Relaxed surfaces of RaSn2O5 (C2/c)

Miller indices refer to the conventional cell with roughly a = 12.6 Å, b = 16.1 Å, c = 5.4 Å, beta = 94.5°. A slab's termination, or an adsorbate's site, needn't be the most stable one. Unless it was free, the lattice is the bulk crystal's, which may come from another functional.

A (100) slab (40 O, 8 Ra and 16 Sn atoms), relaxed in r2SCAN:
64
Lattice="5.4916 0 0 0 16.0071 0 0 0 27.394" pbc="T T F"
Ra 4.031 2.242 8.185
Ra 1.285 13.765 8.185
O 2.81 0.321 9.217
O 0.064 15.686 9.217
O 0.785 2.511 9.328
O 3.53 13.496 9.328
O 3.155 4.203 9.57
O 0.477 5.625 9.576
O 3.267 7.209 9.587
O 0.521 8.798 9.587
O 3.223 10.382 9.576
O 0.409 11.804 9.57
Sn 1.28 0.822 10.518
Sn 1.42 7.195 10.532
Sn 4.166 8.812 10.532
Sn 4.026 15.186 10.518
Sn 1.382 3.966 10.607
Sn 4.155 5.571 10.633
Sn 1.409 10.436 10.633
Sn 4.128 12.041 10.607
O 5.09 7.247 11.622
O 2.344 8.76 11.622
O 5.128 0.487 11.661
O 1.947 2.407 11.733
O 2.313 5.675 11.672
O 5.059 10.332 11.672
O 4.692 13.6 11.733
O 2.383 15.52 11.661
O 5.183 4.286 11.807
O 2.437 11.721 11.807
Ra 4.076 2.166 13.271
Ra 1.33 13.841 13.271
Ra 0.678 5.838 14.122
Ra 3.424 10.169 14.122
O 5.063 3.718 15.587
O 2.317 12.29 15.587
O 2.441 2.328 15.722
O 2.807 5.597 15.661
O 5.117 7.516 15.733
O 2.371 8.491 15.733
O 0.062 10.41 15.661
O 5.187 13.679 15.722
O 5.155 0.757 15.772
O 2.41 15.25 15.772
Sn 0.599 2.433 16.761
Sn 3.372 4.038 16.787
Sn 0.626 11.97 16.787
Sn 3.345 13.574 16.761
Sn 3.334 0.809 16.862
Sn 3.474 7.182 16.876
Sn 0.728 8.825 16.876
Sn 0.588 15.198 16.862
O 1.487 0.795 17.807
O 4.277 2.378 17.818
O 1.599 3.801 17.824
O 4.345 12.206 17.824
O 1.531 13.629 17.818
O 4.233 15.213 17.807
O 3.969 5.493 18.066
O 1.224 10.515 18.066
O 1.944 7.682 18.177
O 4.69 8.325 18.177
Ra 0.723 5.761 19.209
Ra 3.469 10.246 19.209

A (110) slab (40 O, 8 Ra and 16 Sn atoms), relaxed in r2SCAN with the first 36 atoms held:
64
Lattice="5.4916 0 0 0.7376 10.1368 0 0 0 35.0387" pbc="T T F"
O 3.023 3.801 12.416
O 1.066 7.445 12.495
Sn 2.11 5.753 12.645
Ra 2.113 10.071 12.675
O 5.773 5.007 13.397
Sn 4.856 7.02 13.63
O 4.231 8.901 13.605
O 3.155 6.025 14.322
O 0.183 0.458 14.85
O 2.928 1.052 15.311
Ra 4.121 3.289 15.282
O 5.481 7.46 15.459
Sn 4.856 9.495 15.554
Sn 1.373 0.642 16.551
O 0.748 2.677 16.646
Ra 2.108 6.848 16.823
O 3.301 9.084 16.794
O 6.047 9.678 17.255
O 3.074 4.112 17.783
O 1.998 1.236 18.5
Sn 1.373 3.117 18.475
O 0.456 5.13 18.708
Ra 4.116 0.065 19.43
Sn 4.119 4.384 19.46
O 5.163 2.692 19.61
O 3.206 6.336 19.69
O 2.29 3.84 20.369
Sn 1.373 5.685 20.471
O 5.952 7.55 20.633
O 5.031 5.088 21.295
Sn 4.119 6.954 21.457
O 3.202 8.799 21.56
O 2.286 6.302 22.239
O 5.82 9.946 22.318
Ra 0.638 2.436 22.498
Sn 1.373 8.255 22.469
O 3.775 1.137 8.118
O 1.223 2.377 8.92
Sn 2.185 0.385 9.067
O 3.23 8.615 9.128
Sn 4.853 1.828 9.643
Ra 5.676 7.697 9.672
O 3.969 3.771 9.848
O 0.337 0.076 9.953
Sn 2.118 3.195 10.601
O 3.052 1.329 10.747
O 1.192 5.064 10.77
O 0.305 2.583 11.483
Sn 4.856 4.424 11.63
O 3.957 6.3 11.713
O 5.022 7.504 23.242
O 2.805 1.278 23.377
Sn 4.108 9.514 23.458
O 2.379 8.576 24.18
O 4.802 3.235 24.515
O 2.132 3.615 24.831
Ra 3.582 5.737 25.155
Sn 3.361 1.981 25.291
O 4.662 9.985 25.314
Sn 0.582 3.336 26.143
O 1.801 1.699 26.543
O 5.779 5.208 26.588
Ra 1.283 9.72 26.658
O 4.66 2.062 26.874

A (100) slab (60 O, 12 Ra and 24 Sn atoms), relaxed in r2SCAN with the first 36 atoms held:
96
Lattice="5.4916 0 0 0 16.0071 0 0 0 33.6148" pbc="T T F"
Ra 4.116 2.124 13.213
Ra 1.37 13.883 13.213
Ra 0.638 5.879 14.181
Ra 3.384 10.128 14.181
O 2.756 5.526 15.633
O 4.937 7.627 15.576
O 2.191 8.38 15.576
O 0.01 10.482 15.633
O 5.082 3.695 15.65
O 2.337 12.312 15.65
O 5.214 0.769 15.791
O 2.464 2.323 15.756
O 5.21 13.684 15.756
O 2.468 15.238 15.791
Sn 3.381 0.804 16.807
Sn 0.635 2.451 16.807
Sn 3.381 4.056 16.807
Sn 3.381 7.191 16.807
Sn 0.635 8.816 16.807
Sn 0.635 11.951 16.807
Sn 3.381 13.556 16.807
Sn 0.635 15.203 16.807
O 1.548 0.769 17.824
O 4.294 15.238 17.824
O 4.298 2.323 17.859
O 1.552 13.684 17.859
O 1.68 3.695 17.964
O 4.006 5.526 17.982
O 1.826 7.627 18.038
O 4.571 8.38 18.038
O 1.26 10.482 17.982
O 4.426 12.312 17.964
Ra 0.633 5.879 19.434
Ra 3.379 10.128 19.434
Ra 2.646 2.124 20.402
Ra 5.392 13.883 20.402
Ra 4.062 2.311 8.156
Ra 1.316 13.696 8.156
O 2.923 0.378 9.236
O 0.177 15.629 9.236
O 0.797 2.498 9.337
O 3.543 13.509 9.337
O 3.15 4.21 9.566
O 0.469 5.619 9.576
O 3.258 7.209 9.586
O 0.513 8.798 9.586
O 3.215 10.388 9.576
O 0.404 11.797 9.566
Sn 1.358 0.824 10.511
Sn 1.412 7.195 10.533
Sn 4.158 8.812 10.533
Sn 4.104 15.183 10.511
Sn 1.381 3.973 10.616
Sn 4.148 5.574 10.641
Sn 1.403 10.433 10.641
Sn 4.127 12.034 10.616
O 5.082 7.244 11.616
O 2.336 8.763 11.616
O 5.241 0.431 11.685
O 1.971 2.421 11.737
O 2.302 5.675 11.671
O 5.048 10.332 11.671
O 4.717 13.586 11.737
O 2.495 15.576 11.685
O 5.173 4.271 11.801
O 2.427 11.736 11.801
O 1.589 4.271 21.814
O 4.335 11.736 21.814
O 1.521 0.431 21.93
O 4.791 2.421 21.878
O 4.46 5.675 21.944
O 1.714 10.332 21.944
O 2.046 13.586 21.878
O 4.267 15.576 21.93
O 1.68 7.244 21.999
O 4.426 8.763 21.999
Sn 5.381 3.973 22.999
Sn 2.614 5.574 22.973
Sn 5.36 10.433 22.973
Sn 2.636 12.034 22.999
Sn 5.404 0.824 23.104
Sn 5.35 7.195 23.082
Sn 2.605 8.812 23.082
Sn 2.658 15.183 23.104
O 3.612 4.21 24.048
O 0.802 5.619 24.039
O 3.504 7.209 24.029
O 0.758 8.798 24.029
O 3.547 10.388 24.039
O 0.866 11.797 24.048
O 0.473 2.498 24.278
O 3.219 13.509 24.278
O 3.839 0.378 24.379
O 1.094 15.629 24.379
Ra 2.701 2.311 25.459
Ra 5.446 13.696 25.459
